Relaxed structures: In0.3125Al0.6875N/Al0.75Ga0.25N on GaN(0001)

Each layer is strained to the substrate's lattice, and an alloy is one quasirandom cell.

A superlattice of the two layers (Al34Ga5In9N48), relaxed in r2SCAN:
96
Lattice="6.364 0 0 -3.182 5.5114 0 0 0 30.7808" pbc="T T T"
N 3.193 3.529 0.541
N -0.017 3.675 0.537
N 1.714 0.977 0.556
N 4.646 0.994 0.594
Al 3.161 1.849 1.274
In 0.016 1.828 1.398
In -1.612 4.595 1.413
In 1.609 4.578 1.365
N 3.041 1.923 3.232
N 1.594 4.439 3.498
N 0.123 1.912 3.556
N -1.6 4.583 3.577
Al 1.631 0.929 4.052
In 4.708 0.931 4.07
Al 3.167 3.641 4.081
Al 0.009 3.692 4.121
N 1.758 0.852 5.936
N 3.186 3.652 6.023
N 0.015 3.817 5.998
N 4.654 0.844 6.177
Al -1.577 4.601 6.603
In 0.051 1.831 6.67
Al 3.178 1.832 6.679
Al 1.596 4.577 6.673
N -1.606 4.602 8.528
N 3.159 1.838 8.562
N 1.594 4.582 8.582
N -0.003 1.821 8.79
Al 3.183 3.66 9.147
Al 1.614 0.907 9.204
Al 4.729 0.913 9.193
Al -0.016 3.694 9.154
N 3.193 3.536 11.029
N -0.03 3.719 10.979
N 1.724 0.965 11.069
N 4.623 0.986 11.091
In 0.006 1.851 11.815
Al 3.156 1.855 11.778
In -1.613 4.594 11.93
In 1.598 4.575 11.863
N 3.037 1.934 13.732
N 0.12 1.928 13.972
N 1.582 4.456 14.001
N -1.596 4.601 14.093
Al 1.604 0.961 14.546
In 4.726 0.96 14.55
Al 0.006 3.674 14.614
Al 3.162 3.652 14.562
N 1.613 0.939 16.457
N 0.006 3.674 16.505
N 3.181 3.651 16.468
N 4.77 0.925 16.67
Al -1.593 4.601 17.033
Al 0.025 1.842 17.092
Al 3.171 1.845 17.125
Al 1.6 4.576 17.093
N -1.629 4.621 18.927
N 0.021 1.799 18.969
N 3.171 1.843 19.002
N 1.633 4.6 18.971
Al 4.78 0.919 19.527
Ga -0.005 3.678 19.544
Al 1.594 0.914 19.565
Al 3.192 3.678 19.551
N 4.779 0.956 21.421
N 3.227 3.659 21.429
N 1.594 0.911 21.456
N -0.035 3.658 21.478
Al 0.002 1.833 22.019
Al 3.188 1.839 22.005
Al -1.592 4.592 22.041
Ga 1.6 4.594 22.032
N 0.001 1.878 23.901
N 3.184 1.879 23.89
N -1.59 4.552 23.929
N 1.593 4.552 23.977
Ga 1.594 0.921 24.515
Ga 4.773 0.926 24.523
Al -0.004 3.671 24.529
Al 3.188 3.67 24.522
N -0.002 3.67 26.429
N 3.183 3.668 26.41
N 1.591 0.92 26.459
N 4.772 0.921 26.464
Al -0.002 1.832 27.009
Al 3.182 1.84 26.999
Al -1.599 4.591 26.991
Al 1.598 4.591 26.994
N -0.004 1.784 28.892
N 3.181 1.835 28.872
N -1.638 4.616 28.871
N 1.633 4.618 28.884
Ga -0.007 3.675 29.43
Al 1.605 0.922 29.459
Al 4.754 0.928 29.477
Al 3.185 3.655 29.455

A superlattice of the two layers (Al35Ga6In7N48), relaxed in r2SCAN:
96
Lattice="6.364 0 0 -3.182 5.5114 0 0 0 30.7808" pbc="T T T"
N 0.134 1.908 0.708
N 3.062 1.922 0.659
N 1.609 4.443 0.733
N -1.596 4.587 0.741
Al 1.618 0.919 1.316
Al 0.011 3.686 1.332
In 4.762 0.919 1.357
Al 3.183 3.662 1.364
N 1.732 0.844 3.215
N 0.009 3.815 3.238
N 3.186 3.666 3.312
N 4.657 0.844 3.467
Al 3.168 1.829 3.949
Al -1.577 4.599 3.895
In 0.046 1.844 3.975
Al 1.586 4.575 3.957
N -1.603 4.596 5.834
N 3.154 1.831 5.853
N 1.584 4.575 5.881
N -0.007 1.819 6.098
Al 3.179 3.654 6.445
Al 1.61 0.904 6.516
Al 4.725 0.91 6.5
Al -0.018 3.687 6.477
N 3.189 3.531 8.336
N -0.029 3.707 8.311
N 1.717 0.966 8.396
N 4.627 0.986 8.412
Al 3.157 1.854 9.102
In 0.004 1.847 9.178
In 1.601 4.573 9.19
In -1.62 4.587 9.251
N 3.046 1.937 11.071
N 1.595 4.451 11.334
N 0.123 1.927 11.366
N -1.601 4.593 11.42
Al 1.629 0.946 11.888
In 4.715 0.946 11.918
Al 3.167 3.65 11.93
Al 0.01 3.7 11.96
N 1.759 0.867 13.789
N 0.016 3.828 13.847
N 3.187 3.659 13.885
N 4.654 0.858 14.038
In 0.054 1.848 14.534
Al -1.575 4.613 14.46
Al 1.596 4.586 14.531
Al 3.177 1.84 14.559
N -1.631 4.628 16.395
N 1.626 4.601 16.444
N 3.163 1.841 16.472
N 0.006 1.797 16.655
Al 3.187 3.678 17.045
Al 1.604 0.905 17.111
Al 4.753 0.908 17.076
Ga -0.012 3.701 17.087
N 3.224 3.657 18.95
N 1.604 0.901 19.011
N 4.757 0.945 18.977
N -0.04 3.67 19.032
Al -0.003 1.83 19.549
Al 3.183 1.84 19.569
Al -1.598 4.589 19.602
Ga 1.599 4.589 19.592
N -0.002 1.875 21.454
N 3.182 1.883 21.462
N -1.597 4.55 21.5
N 1.595 4.551 21.548
Ga 1.59 0.924 22.088
Ga 4.773 0.928 22.098
Al -0.005 3.667 22.097
Al 3.186 3.669 22.109
N 1.594 0.921 24.049
N 0 3.668 24.007
N 3.184 3.666 24.01
N 4.773 0.921 24.057
Al 0.002 1.837 24.604
Al 3.183 1.838 24.612
Al -1.591 4.589 24.584
Al 1.594 4.588 24.592
N 0.004 1.795 26.495
N 3.185 1.834 26.513
N -1.622 4.613 26.472
N 1.628 4.612 26.493
Al 1.593 0.911 27.083
Al 4.778 0.92 27.096
Ga -0.005 3.675 27.086
Al 3.193 3.675 27.07
N 1.595 0.908 28.988
N 4.783 0.96 29.01
N -0.037 3.657 29.031
N 3.234 3.659 28.956
Al 0.028 1.841 29.593
Al 3.169 1.853 29.56
Al -1.595 4.593 29.602
Ga 1.611 4.57 29.58
